Relaxed surfaces of MnCo7 (Fm-3m)

Miller indices refer to the conventional cell with roughly a = 7.1 Å. A slab's termination, or an adsorbate's site, needn't be the most stable one. Unless it was free, the lattice is the bulk crystal's, which may come from another functional.

A (100) slab (21 Co and 3 Mn atoms, net moment 46.2 μB), relaxed in RPBE with the first 12 atoms held:
24
Lattice="5.0653 0 0 0 5.0653 0 0 0 23.2342" pbc="T T F"
Mn 0 0 5.697
Co 2.533 0 5.997
Co 0 2.533 5.997
Co 2.533 2.533 5.999
Co 1.248 1.248 7.663
Co 3.818 1.248 7.663
Co 1.248 3.818 7.663
Co 3.818 3.818 7.663
Co 0 0 9.472
Co 2.533 0 9.472
Co 0 2.533 9.472
Mn 2.533 2.533 9.472
Co 1.267 1.267 11.264
Co 3.798 1.267 11.264
Co 1.267 3.798 11.264
Co 3.798 3.798 11.264
Mn 0 0 13.038
Co 2.533 0 13.079
Co 0 2.533 13.079
Co 2.533 2.533 13.066
Co 1.271 1.271 14.806
Co 3.794 1.271 14.806
Co 1.271 3.794 14.806
Co 3.794 3.794 14.806

A (100) slab with O added as an adsorbate (42 Co, 6 Mn and 1 O atoms, net moment 92.1 μB), relaxed in RPBE with the first 24 atoms held:
49
Lattice="5.0653 5.0653 0 -5.0653 5.0653 0 0 0 23.2342" pbc="T T F"
Co -1.271 1.271 5.93
Co 1.271 1.271 5.93
Co -3.794 3.794 5.93
Co -1.271 3.794 5.93
Co 1.271 3.794 5.93
Co 3.794 3.794 5.93
Co -1.271 6.337 5.93
Co 1.271 6.337 5.93
Mn 0 0 7.698
Co -2.533 2.533 7.67
Co 0 2.533 7.656
Co 2.533 2.533 7.67
Co -2.533 5.065 7.656
Mn 0 5.065 7.698
Co 2.533 5.065 7.656
Co 0 7.598 7.656
Co -1.266 1.266 9.472
Co 1.266 1.266 9.472
Co -3.799 3.799 9.472
Co -1.266 3.799 9.472
Co 1.266 3.799 9.472
Co 3.799 3.799 9.472
Co -1.266 6.332 9.472
Co 1.266 6.332 9.472
Co -0.012 0.012 11.242
Co 0.001 5.064 11.249
Mn -2.519 2.519 11.277
Co 0 2.532 11.266
Co -2.517 5.069 11.256
Co 2.534 5.066 11.266
Mn -2.532 7.597 11.29
Co -0.003 7.583 11.256
Co -3.819 3.819 12.978
Co -1.255 1.255 13.107
Co -1.267 3.823 13.088
Co 1.245 3.82 13.076
Co -3.82 6.3 13.077
Co -1.245 6.311 13.093
Co 1.242 6.332 13.088
Co -1.235 8.885 13.077
Co 0.034 2.563 14.734
Co 2.503 5.032 14.734
Co -2.5 7.566 14.728
Co -2.505 2.505 14.806
Co -2.587 5.051 14.8
Co 0.014 7.652 14.8
Mn -0.047 5.112 15.009
Mn -0.045 0.045 15.069
O -3.778 3.778 15.764

A (100) slab with O added as an adsorbate (42 Co, 6 Mn and 1 O atoms, net moment 92.1 μB), relaxed in RPBE with the first 24 atoms held:
49
Lattice="5.0653 5.0653 0 -5.0653 5.0653 0 0 0 23.2342" pbc="T T F"
Mn 0 0 5.697
Mn 0 5.065 5.697
Co -2.533 2.533 5.999
Co 0 2.533 5.997
Co 2.533 2.533 5.999
Co -2.533 5.065 5.997
Co 2.533 5.065 5.997
Co 0 7.598 5.997
Co -1.248 1.248 7.663
Co 1.248 1.248 7.663
Co -3.818 3.818 7.663
Co -1.248 3.818 7.663
Co 1.248 3.818 7.663
Co 3.818 3.818 7.663
Co -1.248 6.313 7.663
Co 1.248 6.313 7.663
Co 0 0 9.472
Mn -2.533 2.533 9.472
Co 0 2.533 9.472
Mn 2.533 2.533 9.472
Co -2.533 5.065 9.472
Co 0 5.065 9.472
Co 2.533 5.065 9.472
Co 0 7.598 9.472
Co 1.254 1.283 11.259
Co -1.254 3.783 11.259
Co 1.271 3.798 11.268
Co 3.794 3.798 11.268
Co -1.254 6.348 11.259
Co 1.271 6.332 11.268
Co 3.794 6.332 11.268
Co 1.254 8.848 11.259
Mn -5.05 5.065 13.047
Co -2.533 5.065 12.974
Mn -0.016 5.065 13.047
Co 0 2.533 13.098
Co -2.533 2.55 13.077
Co 2.533 5.065 13.1
Co -2.533 7.58 13.077
Co 0 7.598 13.098
Co -1.265 1.28 14.794
Co 1.265 3.785 14.794
Co 1.265 6.346 14.794
Co -1.265 8.85 14.794
Co 1.262 1.285 14.861
Co -1.262 3.78 14.861
Co -1.262 6.351 14.861
Co 1.262 8.845 14.861
O -2.533 5.065 15.709

A (100) slab (42 Co and 6 Mn atoms, net moment 91.2 μB), relaxed in RPBE with the first 24 atoms held:
48
Lattice="5.0653 5.0653 0 -5.0653 5.0653 0 0 0 23.2342" pbc="T T F"
Co -1.271 1.271 5.93
Co 1.271 1.271 5.93
Co -3.794 3.794 5.93
Co -1.271 3.794 5.93
Co 1.271 3.794 5.93
Co 3.794 3.794 5.93
Co -1.271 6.337 5.93
Co 1.271 6.337 5.93
Mn 0 0 7.698
Co -2.533 2.533 7.67
Co 0 2.533 7.656
Co 2.533 2.533 7.67
Co -2.533 5.065 7.656
Mn 0 5.065 7.698
Co 2.533 5.065 7.656
Co 0 7.598 7.656
Co -1.266 1.266 9.472
Co 1.266 1.266 9.472
Co -3.799 3.799 9.472
Co -1.266 3.799 9.472
Co 1.266 3.799 9.472
Co 3.799 3.799 9.472
Co -1.266 6.332 9.472
Co 1.266 6.332 9.472
Co 0 0 11.235
Co 0 5.065 11.235
Mn -2.535 2.535 11.279
Co -0.002 2.531 11.254
Mn 2.532 2.533 11.279
Co -2.532 5.067 11.254
Co 2.534 5.067 11.254
Co -0.002 7.597 11.254
Co -1.246 1.246 13.058
Co 1.242 1.244 13.059
Co -3.824 3.824 13.059
Co -1.244 3.821 13.058
Co 1.243 3.823 13.055
Co 3.821 3.823 13.059
Co -1.246 6.311 13.059
Co 1.244 6.31 13.058
Co -2.516 2.516 14.711
Co 0.019 2.556 14.72
Co -2.553 5.047 14.717
Co 2.51 5.046 14.72
Co -2.517 7.582 14.713
Co 0.018 7.618 14.717
Mn -0.03 0.03 15.025
Mn -0.026 5.091 15.019
